Relaxed structures: Fm-3m SrO(100) on I-43d Sc4C3(100)

4 cells of SrO(100) on 1 of Sc4C3(100), with [01-1] along [001]; the film is strained by −1.2% and −1.2% in the plane and +0.9% along its normal. The learned potential PET-MAD placed the film on the substrate, for up to three pairs of terminations. DFT then relaxed up to 6 Å on each side of the interface, with the rest of the substrate held and the rest of the film rigid, and the same atoms of each slab alone.

The interface (39 C, 28 O, 52 Sc and 28 Sr atoms), relaxed in r2SCAN+rVV10:
147
Lattice="7.1939 0 0 0 7.1939 0 0 0 56" pbc="T T F"
Sc 4.596 5.799 7.541
Sc 6.258 2.552 8.01
C 6.369 4.834 8.084
C 5.186 0.572 8.419
Sc 0.075 6.89 8.687
Sc 3.023 0.51 9.037
C 0.979 1.895 9.043
C 2.951 5.465 9.21
Sc 3.402 3.326 9.645
Sc 0.572 4.153 9.675
C 5.487 3.534 10.418
Sc 5.117 5.691 10.555
Sc 5.674 1.403 10.72
C 0.059 6.432 10.921
C 3.502 1.034 11.094
Sc 1.334 1.522 11.332
Sc 2.224 5.861 11.404
C 1.806 3.689 11.802
Sc 3.946 3.263 12.472
Sc 6.796 3.943 12.455
C 4.542 5.431 12.789
C 6.366 1.784 12.869
Sc 3.958 0.361 13.174
Sc 6.833 6.833 13.174
C 1.798 0 13.712
Sc 1.437 2.16 14.25
Sc 2.16 5.034 14.25
C 3.597 2.698 14.612
C 0 4.496 14.612
Sc 5.757 2.16 14.973
Sc 5.034 5.034 14.973
C 5.395 0 15.511
Sc 3.236 0.361 16.049
Sc 0.361 6.833 16.049
C 0.899 1.798 16.41
C 2.698 5.395 16.41
Sc 3.236 3.236 16.771
Sc 0.361 3.958 16.771
C 5.395 3.597 17.309
Sc 5.757 1.437 17.847
Sc 5.034 5.757 17.847
C 3.597 0.899 18.209
C 0 6.295 18.209
Sc 1.437 1.437 18.57
Sc 2.16 5.757 18.57
C 1.798 3.597 19.108
Sc 3.958 3.236 19.646
Sc 6.833 3.958 19.646
C 6.295 1.798 20.007
C 4.496 5.395 20.007
Sc 3.958 0.361 20.368
Sc 6.833 6.833 20.368
C 1.798 0 20.906
Sc 1.437 2.16 21.444
Sc 2.16 5.034 21.444
C 3.597 2.698 21.805
C 0 4.496 21.805
Sc 5.757 2.16 22.167
Sc 5.034 5.034 22.167
C 5.395 0 22.705
Sc 3.236 0.361 23.243
Sc 0.361 6.833 23.243
C 0.899 1.798 23.604
C 2.698 5.395 23.604
Sc 3.236 3.236 23.965
Sc 0.361 3.958 23.965
C 5.395 3.597 24.503
Sc 5.757 1.437 25.041
Sc 5.034 5.757 25.041
C 3.632 0.953 25.361
C 7.157 6.293 25.392
Sc 1.488 1.402 25.749
Sc 2.125 5.755 25.757
C 1.744 3.596 26.437
Sc 3.906 3.185 26.91
Sc 6.76 3.967 26.873
C 4.483 5.332 27.159
C 6.184 1.817 27.311
Sc 3.958 0.269 27.579
Sc 6.85 6.866 27.576
C 1.823 7.185 27.672
Sc 1.293 2.132 28.543
Sc 2.036 5.128 28.601
C 7.129 4.649 29.099
Sc 4.869 4.908 29.233
C 3.52 2.979 29.253
Sc 5.783 1.938 29.522
C 4.822 7.102 29.875
C 0.674 1.119 30.366
Sc 2.966 1.18 30.551
Sc 6.832 6.402 30.624
Sr 0.999 3.547 32.187
O 6.616 5.641 32.55
O 3.01 1.805 32.558
Sr 4.635 3.763 32.833
Sr 4.798 0.135 33.001
Sr 1.198 0.157 33.102
O 2.919 5.55 33.08
O 6.442 2.102 33.16
O 4.747 0.126 35.521
Sr 6.54 1.99 35.542
O 4.712 3.754 35.487
Sr 2.916 5.494 35.521
Sr 6.565 5.482 35.542
O 1.132 0.151 35.558
Sr 2.928 1.972 35.573
O 1.151 3.722 35.667
Sr 1.139 0.14 38.13
Sr 4.736 0.14 38.13
O 2.938 1.938 38.13
O 6.535 1.938 38.13
Sr 1.139 3.736 38.13
Sr 4.736 3.736 38.13
O 2.938 5.535 38.13
O 6.535 5.535 38.13
O 1.139 0.14 40.727
O 4.736 0.14 40.727
Sr 2.938 1.938 40.727
Sr 6.535 1.938 40.727
O 1.139 3.736 40.727
O 4.736 3.736 40.727
Sr 2.938 5.535 40.727
Sr 6.535 5.535 40.727
Sr 1.139 0.14 43.324
Sr 4.736 0.14 43.324
O 2.938 1.938 43.324
O 6.535 1.938 43.324
Sr 1.139 3.736 43.324
Sr 4.736 3.736 43.324
O 2.938 5.535 43.324
O 6.535 5.535 43.324
O 1.138 0.141 45.916
O 4.735 0.141 45.916
Sr 2.938 1.939 45.92
Sr 6.535 1.939 45.92
O 1.138 3.738 45.916
O 4.735 3.738 45.916
Sr 2.938 5.536 45.92
Sr 6.535 5.536 45.92
O 2.937 1.934 48.414
O 6.534 1.934 48.414
O 2.937 5.531 48.414
O 6.534 5.531 48.414
Sr 1.139 0.139 48.491
Sr 4.736 0.139 48.491
Sr 1.139 3.736 48.491
Sr 4.736 3.736 48.491

The strained slab of Fm-3m SrO(100) alone (28 O and 28 Sr atoms), relaxed in r2SCAN+rVV10:
56
Lattice="7.1939 0 0 0 7.1939 0 0 0 28.8" pbc="T T F"
Sr 1.171 0.111 6.654
Sr 4.768 0.111 6.654
O 2.969 1.909 6.716
O 6.566 1.909 6.716
Sr 1.171 3.708 6.654
Sr 4.768 3.708 6.654
O 2.969 5.506 6.716
O 6.566 5.506 6.716
O 1.171 0.112 9.192
O 4.768 0.112 9.192
Sr 2.97 1.91 9.218
Sr 6.566 1.91 9.218
O 1.171 3.708 9.192
O 4.768 3.708 9.192
Sr 2.97 5.507 9.218
Sr 6.566 5.507 9.218
Sr 1.171 0.112 11.803
Sr 4.768 0.112 11.803
O 2.97 1.91 11.803
O 6.567 1.91 11.803
Sr 1.171 3.709 11.803
Sr 4.768 3.709 11.803
O 2.97 5.507 11.803
O 6.567 5.507 11.803
O 1.171 0.112 14.4
O 4.768 0.112 14.4
Sr 2.97 1.91 14.4
Sr 6.567 1.91 14.4
O 1.171 3.709 14.4
O 4.768 3.709 14.4
Sr 2.97 5.507 14.4
Sr 6.567 5.507 14.4
Sr 1.171 0.112 16.997
Sr 4.768 0.112 16.997
O 2.97 1.91 16.997
O 6.567 1.91 16.997
Sr 1.171 3.709 16.997
Sr 4.768 3.709 16.997
O 2.97 5.507 16.997
O 6.567 5.507 16.997
O 1.171 0.113 19.589
O 4.768 0.113 19.589
Sr 2.97 1.911 19.593
Sr 6.567 1.911 19.593
O 1.171 3.71 19.589
O 4.768 3.71 19.589
Sr 2.97 5.508 19.593
Sr 6.567 5.508 19.593
O 2.969 1.906 22.087
O 6.566 1.906 22.087
O 2.969 5.503 22.087
O 6.566 5.503 22.087
Sr 1.171 0.112 22.165
Sr 4.768 0.112 22.165
Sr 1.171 3.708 22.165
Sr 4.768 3.708 22.165
